Relaxed structures from a DFT study of XeF2 adsorbed on bare anatase TiO2(101)

They can include metastable forms and reference structures, such as a clean host or a free molecule. Learned potentials proposed many of the starting structures, and made any amorphous part.

A slab (F2O96Ti48Xe), relaxed in r2SCAN+rVV10 with the first 36 atoms held:
147
Lattice="11.3252 0 0 0 10.2475 0 0 0 34" pbc="T T F"
O 3.773 1.525 5
O 7.548 1.525 5
O 11.323 1.525 5
O 1.885 6.649 5
O 5.661 6.649 5
O 9.436 6.649 5
O 1.886 3.627 5.66
O 5.661 3.627 5.66
O 9.436 3.627 5.66
O 3.773 8.751 5.66
O 7.548 8.751 5.66
O 11.323 8.751 5.66
Ti 3.774 3.12 5.878
Ti 7.549 3.12 5.878
Ti 11.324 3.12 5.878
Ti 1.886 8.243 5.878
Ti 5.661 8.243 5.878
Ti 9.436 8.243 5.878
Ti 3.773 0.345 6.408
Ti 7.548 0.345 6.408
Ti 11.323 0.345 6.408
O 3.773 5.083 6.402
O 7.548 5.083 6.402
O 11.323 5.083 6.402
Ti 1.885 5.469 6.408
Ti 5.66 5.469 6.408
Ti 9.435 5.469 6.408
O 1.886 10.207 6.402
O 5.661 10.207 6.402
O 9.436 10.207 6.402
O 3.773 2.171 7.378
O 7.549 2.171 7.378
O 11.324 2.171 7.378
O 1.886 7.295 7.378
O 5.661 7.295 7.378
O 9.436 7.295 7.378
O 7.548 10.165 8.45
O 11.324 10.165 8.449
O 1.887 5.039 8.451
O 5.661 5.036 8.457
O 9.435 5.039 8.451
O 3.773 10.165 8.451
Ti 3.774 1.67 9.321
Ti 7.548 1.671 9.32
Ti 11.324 1.671 9.32
Ti 1.887 6.792 9.322
Ti 5.661 6.784 9.321
Ti 9.436 6.793 9.322
O 1.886 2.07 9.371
O 5.661 2.07 9.371
O 9.436 2.071 9.37
O 3.774 7.19 9.372
O 7.547 7.19 9.371
O 11.324 7.192 9.369
O 3.774 3.564 9.949
O 7.548 3.564 9.949
O 11.324 3.565 9.947
O 1.887 8.688 9.94
O 5.661 8.688 9.937
O 9.436 8.688 9.939
Ti 5.661 3.947 10.008
Ti 1.887 3.951 9.992
Ti 9.436 3.952 9.991
Ti 3.776 9.073 9.989
Ti 7.546 9.072 9.986
Ti 11.324 9.074 9.986
O 3.777 0.61 10.845
O 7.545 0.609 10.844
O 11.324 0.608 10.841
O 1.885 5.732 10.844
O 5.661 5.728 10.849
O 9.437 5.733 10.844
O 1.891 3.527 11.963
O 5.66 3.517 11.982
O 9.432 3.529 11.961
O 3.776 8.652 11.954
O 7.546 8.651 11.952
O 11.324 8.652 11.955
Ti -0.001 0.189 12.807
Ti 3.775 0.19 12.81
Ti 7.547 0.193 12.804
Ti 1.887 5.309 12.816
Ti 5.66 5.293 12.817
Ti 9.437 5.311 12.816
O 1.887 0.578 12.855
O 5.661 0.573 12.874
O 9.436 0.577 12.855
O -0.001 5.695 12.861
O 3.775 5.692 12.862
O 7.548 5.692 12.86
O 11.323 2.07 13.428
O 1.886 7.191 13.429
O 5.661 7.19 13.43
O 9.437 7.191 13.429
O 3.774 2.062 13.461
O 7.548 2.063 13.453
Ti 1.886 2.468 13.486
Ti 5.661 2.46 13.538
Ti 9.437 2.469 13.481
Ti -0.001 7.593 13.477
Ti 3.777 7.588 13.475
Ti 7.545 7.586 13.469
O 0 9.346 14.345
O 3.763 9.342 14.342
O 7.557 9.342 14.339
O 1.887 4.226 14.356
O 5.662 4.224 14.368
O 9.436 4.226 14.354
O 1.861 1.979 15.43
O 9.451 1.98 15.425
O -0.001 7.094 15.428
O 3.775 7.096 15.421
O 7.549 7.096 15.421
O 5.668 1.972 15.487
O 5.663 9.335 16.349
Ti 1.889 3.805 16.399
Ti 5.664 3.792 16.406
Ti 9.432 3.806 16.398
O 3.775 4.192 16.404
O 7.551 4.202 16.397
O 11.321 4.194 16.401
Ti 0 8.92 16.388
Ti 3.78 8.938 16.373
Ti 7.54 8.941 16.355
O 1.881 9.313 16.381
O 9.439 9.316 16.37
Ti 1.877 1.025 16.924
Ti 9.449 1.021 16.913
Ti 11.324 6.148 16.929
Ti 3.779 6.158 16.925
Ti 7.544 6.161 16.925
Ti 5.653 1.02 17.041
O 3.755 0.533 17.118
O 7.57 0.516 17.158
O 11.321 0.512 17.165
O 1.887 5.65 17.154
O 9.433 5.65 17.161
O 5.664 5.657 17.156
O 1.886 2.624 17.805
O 9.426 2.618 17.804
O 5.677 2.663 17.844
O 11.317 7.75 17.804
O 3.788 7.763 17.791
O 7.536 7.774 17.794
F 5.598 0.134 19.035
Xe 7.151 10.007 20.343
F 8.579 9.654 21.643

A slab (F2O96Ti48Xe), relaxed in r2SCAN+rVV10 with the first 36 atoms held:
147
Lattice="11.3252 0 0 0 10.2475 0 0 0 34" pbc="T T F"
O 3.773 1.525 5
O 7.548 1.525 5
O 11.323 1.525 5
O 1.885 6.649 5
O 5.661 6.649 5
O 9.436 6.649 5
O 1.886 3.627 5.66
O 5.661 3.627 5.66
O 9.436 3.627 5.66
O 3.773 8.751 5.66
O 7.548 8.751 5.66
O 11.323 8.751 5.66
Ti 3.774 3.12 5.878
Ti 7.549 3.12 5.878
Ti 11.324 3.12 5.878
Ti 1.886 8.243 5.878
Ti 5.661 8.243 5.878
Ti 9.436 8.243 5.878
Ti 3.773 0.345 6.408
Ti 7.548 0.345 6.408
Ti 11.323 0.345 6.408
O 3.773 5.083 6.402
O 7.548 5.083 6.402
O 11.323 5.083 6.402
Ti 1.885 5.469 6.408
Ti 5.66 5.469 6.408
Ti 9.435 5.469 6.408
O 1.886 10.207 6.402
O 5.661 10.207 6.402
O 9.436 10.207 6.402
O 3.773 2.171 7.378
O 7.549 2.171 7.378
O 11.324 2.171 7.378
O 1.886 7.295 7.378
O 5.661 7.295 7.378
O 9.436 7.295 7.378
O 3.773 10.164 8.449
O 1.885 5.04 8.451
O 5.661 5.039 8.451
O 9.435 5.037 8.456
O 7.548 10.165 8.451
O 11.323 10.165 8.451
Ti 3.773 1.671 9.32
Ti 7.549 1.67 9.321
Ti 11.323 1.67 9.321
Ti 1.885 6.794 9.322
Ti 5.662 6.793 9.322
Ti 9.436 6.785 9.321
O 1.886 2.07 9.37
O 5.661 2.07 9.37
O 9.436 2.069 9.372
O 3.774 7.192 9.369
O 7.549 7.191 9.371
O 11.322 7.191 9.371
O 3.773 3.565 9.946
O 7.549 3.564 9.947
O 11.323 3.564 9.947
O 1.885 8.688 9.94
O 5.662 8.688 9.94
O 9.436 8.688 9.94
Ti 9.436 3.947 10.005
Ti 1.885 3.952 9.989
Ti 5.661 3.951 9.991
Ti 3.774 9.074 9.986
Ti 7.551 9.073 9.989
Ti 11.321 9.073 9.989
O 3.773 0.607 10.841
O 7.551 0.609 10.845
O 11.321 0.61 10.845
O 1.887 5.733 10.844
O 5.661 5.732 10.844
O 9.436 5.728 10.848
O 1.88 3.529 11.959
O 5.666 3.528 11.961
O 9.436 3.518 11.978
O 3.773 8.65 11.955
O 7.55 8.651 11.955
O 11.322 8.652 11.955
Ti 3.774 0.187 12.807
Ti 7.549 0.188 12.81
Ti 11.321 0.189 12.81
Ti 1.886 5.312 12.815
Ti 5.662 5.31 12.815
Ti 9.436 5.295 12.815
O 1.885 0.575 12.857
O 5.661 0.574 12.858
O 9.436 0.573 12.871
O 3.774 5.695 12.86
O 7.55 5.692 12.861
O 11.323 5.693 12.861
O 3.774 2.07 13.421
O 1.886 7.191 13.432
O 5.661 7.19 13.432
O 9.436 7.19 13.43
O 7.548 2.062 13.453
O 11.323 2.062 13.457
Ti 1.887 2.469 13.478
Ti 5.66 2.467 13.483
Ti 9.435 2.459 13.53
Ti 3.774 7.592 13.478
Ti 7.552 7.588 13.475
Ti 11.32 7.588 13.475
O 0.001 9.343 14.345
O 3.774 9.344 14.345
O 7.544 9.341 14.344
O 1.886 4.225 14.353
O 5.661 4.223 14.354
O 9.438 4.224 14.363
O 1.916 1.98 15.421
O 5.636 1.975 15.427
O 3.773 7.09 15.429
O 7.553 7.093 15.423
O 11.321 7.096 15.424
O 9.427 1.97 15.478
Ti 1.882 3.802 16.396
Ti 5.664 3.801 16.396
Ti 9.44 3.793 16.398
O 0.002 4.197 16.39
O 3.771 4.187 16.402
O 7.55 4.188 16.4
Ti 3.775 8.913 16.389
Ti 7.548 8.928 16.378
Ti 11.32 8.936 16.375
O 1.891 9.31 16.372
O 5.656 9.308 16.378
O 9.435 9.331 16.373
Ti 1.899 1.016 16.904
Ti 5.649 1.022 16.922
Ti 3.774 6.142 16.929
Ti 7.554 6.152 16.926
Ti 11.321 6.158 16.927
Ti 9.418 1.008 17.02
O 0.022 0.527 17.129
O 7.526 0.527 17.121
O 3.772 0.507 17.166
O 1.884 5.643 17.16
O 5.662 5.643 17.153
O 9.439 5.651 17.157
O 1.864 2.611 17.804
O 5.663 2.62 17.803
O 9.463 2.662 17.835
O 3.771 7.743 17.804
O -0.001 7.764 17.796
O 7.55 7.755 17.793
F 9.463 0.268 19.064
Xe 10.816 1.154 20.359
F 0.746 1.942 21.645

A slab (F2O96Ti48Xe), relaxed in r2SCAN+rVV10 with the first 36 atoms held:
147
Lattice="11.3252 0 0 0 10.2475 0 0 0 34" pbc="T T F"
O 3.773 1.525 5
O 7.548 1.525 5
O 11.323 1.525 5
O 1.885 6.649 5
O 5.661 6.649 5
O 9.436 6.649 5
O 1.886 3.627 5.66
O 5.661 3.627 5.66
O 9.436 3.627 5.66
O 3.773 8.751 5.66
O 7.548 8.751 5.66
O 11.323 8.751 5.66
Ti 3.774 3.12 5.878
Ti 7.549 3.12 5.878
Ti 11.324 3.12 5.878
Ti 1.886 8.243 5.878
Ti 5.661 8.243 5.878
Ti 9.436 8.243 5.878
Ti 3.773 0.345 6.408
Ti 7.548 0.345 6.408
Ti 11.323 0.345 6.408
O 3.773 5.083 6.402
O 7.548 5.083 6.402
O 11.323 5.083 6.402
Ti 1.885 5.469 6.408
Ti 5.66 5.469 6.408
Ti 9.435 5.469 6.408
O 1.886 10.207 6.402
O 5.661 10.207 6.402
O 9.436 10.207 6.402
O 3.773 2.171 7.378
O 7.549 2.171 7.378
O 11.324 2.171 7.378
O 1.886 7.295 7.378
O 5.661 7.295 7.378
O 9.436 7.295 7.378
O 5.662 5.042 8.448
O 1.885 5.043 8.452
O 9.435 5.037 8.45
O 0 10.162 8.471
O 3.771 10.165 8.451
O 7.548 10.165 8.457
Ti 0.004 1.635 9.314
Ti 3.771 1.673 9.32
Ti 7.545 1.671 9.321
Ti 1.885 6.796 9.319
Ti 5.659 6.798 9.319
Ti 9.439 6.806 9.295
O 1.884 2.068 9.373
O 5.661 2.071 9.368
O 9.438 2.069 9.362
O 3.772 7.198 9.369
O 7.552 7.195 9.376
O 11.319 7.193 9.383
O 3.772 3.564 9.949
O 7.551 3.564 9.944
O 11.322 3.568 9.94
O 5.662 8.691 9.946
O 9.435 8.685 9.947
Ti 1.876 3.949 9.994
Ti 9.447 3.923 9.982
Ti 5.66 3.951 9.989
O 1.883 8.69 9.951
Ti 3.771 9.078 9.995
Ti 7.548 9.078 10.003
Ti 11.324 9.06 10.072
O 3.775 0.615 10.84
O 1.882 5.741 10.842
O 5.654 5.737 10.836
O 9.443 5.725 10.833
O 7.563 0.625 10.852
O 11.308 0.624 10.864
O 1.861 3.543 11.957
O 5.684 3.54 11.958
O 9.441 3.511 11.992
O 3.765 8.668 11.959
O 7.556 8.676 11.962
O 11.319 8.666 12.001
Ti 9.443 5.376 12.713
Ti 0.004 0.159 12.82
Ti 3.769 0.212 12.809
Ti 7.546 0.218 12.82
Ti 1.884 5.336 12.805
Ti 5.656 5.334 12.801
O 7.55 5.725 12.839
O 1.878 0.598 12.857
O 5.667 0.603 12.855
O 9.439 0.608 12.907
O 3.771 5.721 12.853
O 11.318 5.713 12.884
O 3.773 2.094 13.406
O 5.658 7.216 13.412
O 9.433 7.204 13.444
O 7.557 2.075 13.519
O 11.316 2.084 13.512
Ti 1.875 2.486 13.487
Ti 5.656 2.493 13.489
Ti 9.452 2.465 13.537
O 1.885 7.204 13.461
Ti 3.768 7.616 13.49
Ti 7.543 7.606 13.482
Ti 11.324 7.561 13.674
O 1.896 4.252 14.339
O 5.659 4.258 14.339
O 9.415 4.294 14.323
O 3.768 9.377 14.34
O 7.549 9.371 14.344
O 0.005 9.379 14.378
O 1.941 2.021 15.421
O 5.596 2.022 15.432
O 3.805 7.135 15.436
O 7.505 7.141 15.418
O 11.319 7.146 15.524
O 9.469 2.144 15.709
Ti 9.464 4.026 16.146
O 0 4.316 16.346
O 7.532 4.277 16.343
O 5.638 9.356 16.346
Ti 5.671 3.846 16.386
Ti 1.88 3.879 16.367
O 3.783 4.237 16.375
Ti 0.059 8.906 16.38
Ti 3.766 8.949 16.4
Ti 7.492 8.986 16.362
O 1.908 9.344 16.37
O 9.441 9.378 16.39
Ti 1.903 1.088 16.926
Ti 5.641 1.07 16.927
Ti 3.784 6.183 16.941
Ti 7.515 6.218 16.935
O 0.054 0.572 17.106
O 7.5 0.56 17.086
O 9.38 5.726 17.149
O 3.774 0.549 17.193
Ti 9.477 0.835 17.163
O 1.93 5.701 17.151
O 5.657 5.668 17.214
Ti 0.015 6.142 17.353
O 1.856 2.696 17.782
O 5.712 2.672 17.808
O 3.784 7.793 17.812
O 7.508 7.832 17.789
O 9.386 2.84 17.867
O 0.032 7.879 17.882
F 9.425 0.544 18.949
F 11.289 5.372 18.985
Xe 9.075 3.368 19.733

A slab (F2O96Ti48Xe), relaxed in r2SCAN+rVV10 with the first 36 atoms held:
147
Lattice="11.3252 0 0 0 10.2475 0 0 0 34" pbc="T T F"
O 3.773 1.525 5
O 7.548 1.525 5
O 11.323 1.525 5
O 1.885 6.649 5
O 5.661 6.649 5
O 9.436 6.649 5
O 1.886 3.627 5.66
O 5.661 3.627 5.66
O 9.436 3.627 5.66
O 3.773 8.751 5.66
O 7.548 8.751 5.66
O 11.323 8.751 5.66
Ti 3.774 3.12 5.878
Ti 7.549 3.12 5.878
Ti 11.324 3.12 5.878
Ti 1.886 8.243 5.878
Ti 5.661 8.243 5.878
Ti 9.436 8.243 5.878
Ti 3.773 0.345 6.408
Ti 7.548 0.345 6.408
Ti 11.323 0.345 6.408
O 3.773 5.083 6.402
O 7.548 5.083 6.402
O 11.323 5.083 6.402
Ti 1.885 5.469 6.408
Ti 5.66 5.469 6.408
Ti 9.435 5.469 6.408
O 1.886 10.207 6.402
O 5.661 10.207 6.402
O 9.436 10.207 6.402
O 3.773 2.171 7.378
O 7.549 2.171 7.378
O 11.324 2.171 7.378
O 1.886 7.295 7.378
O 5.661 7.295 7.378
O 9.436 7.295 7.378
O 5.666 5.04 8.45
O 1.887 5.052 8.427
O 9.43 5.042 8.452
O 3.775 10.159 8.461
O 7.55 10.161 8.455
O 11.321 10.157 8.474
Ti 11.315 1.624 9.313
Ti 3.781 1.662 9.322
Ti 7.552 1.665 9.322
O 1.885 2.062 9.349
Ti 1.883 6.832 9.306
Ti 5.663 6.789 9.32
Ti 9.435 6.787 9.32
O 5.662 2.064 9.368
O 9.436 2.061 9.373
O -0.001 7.194 9.386
O 3.772 7.195 9.379
O 7.548 7.193 9.376
O 3.772 3.565 9.916
O 11.324 3.571 9.91
Ti 1.874 3.931 9.907
O 7.549 3.559 9.954
Ti 5.661 3.943 9.991
Ti 9.446 3.941 9.996
O 1.887 8.684 9.96
O 5.66 8.688 9.953
O 9.436 8.687 9.956
Ti 3.784 9.08 10.015
Ti 7.55 9.074 10.004
Ti 11.312 9.06 10.088
O 7.546 0.612 10.848
O 1.878 5.722 10.829
O 5.66 5.726 10.839
O 9.443 5.729 10.845
O 0.002 0.622 10.868
O 3.771 0.618 10.856
O 1.881 3.501 11.887
O 5.629 3.518 11.962
O 9.473 3.52 11.962
O 3.769 8.66 11.981
O 7.554 8.66 11.963
O 11.323 8.658 12.009
Ti 1.874 5.399 12.722
Ti -0.001 0.135 12.837
Ti 3.769 0.193 12.84
Ti 7.553 0.204 12.818
Ti 5.666 5.307 12.804
Ti 9.431 5.31 12.806
O 1.883 0.583 12.855
O 5.651 0.591 12.87
O 9.447 0.588 12.869
O 0.003 5.692 12.899
O 3.768 5.703 12.861
O 7.549 5.703 12.854
Ti 1.875 2.493 13.338
O 7.549 2.079 13.443
O 5.662 7.202 13.412
O 0.03 2.067 13.529
O 3.742 2.06 13.523
Ti 5.661 2.472 13.509
Ti 9.459 2.465 13.507
O 1.888 7.176 13.462
O 9.434 7.191 13.457
Ti 3.795 7.593 13.512
Ti 7.554 7.602 13.497
Ti 11.306 7.543 13.711
O 1.889 4.178 14.287
O 5.665 4.236 14.338
O 9.418 4.231 14.338
O 7.553 9.363 14.337
O 0.022 9.371 14.398
O 3.738 9.36 14.367
O 9.435 1.99 15.443
O 3.84 7.127 15.441
O 7.517 7.122 15.435
O 5.661 1.993 15.452
O 11.303 7.134 15.528
O 1.89 2.091 16.041
Ti 1.843 4.103 16.181
O 7.531 4.224 16.345
O 3.784 4.289 16.322
O 11.307 4.328 16.333
O 5.681 9.357 16.324
O 9.41 9.35 16.346
Ti 5.644 3.825 16.397
Ti 9.418 3.857 16.375
Ti 7.552 8.949 16.397
Ti 11.251 8.886 16.41
Ti 3.833 8.967 16.402
O 1.875 9.312 16.504
Ti 7.53 6.177 16.95
Ti 5.664 1.055 16.971
Ti 9.427 1.071 16.971
Ti 3.827 6.205 16.965
O 1.927 5.762 17.11
O 3.827 0.483 17.236
O 7.545 0.544 17.196
O 5.673 5.649 17.224
O 9.368 5.674 17.182
O 11.259 0.498 17.263
O 1.891 2.62 17.45
Ti 11.266 6.108 17.412
Ti 1.839 0.655 17.508
O 5.634 2.671 17.815
O 9.426 2.697 17.79
O 3.852 7.81 17.819
O 7.534 7.794 17.804
O 11.221 7.853 17.901
F 0.055 5.339 18.998
F 1.92 0.372 19.237
Xe 10.87 2.277 20.971
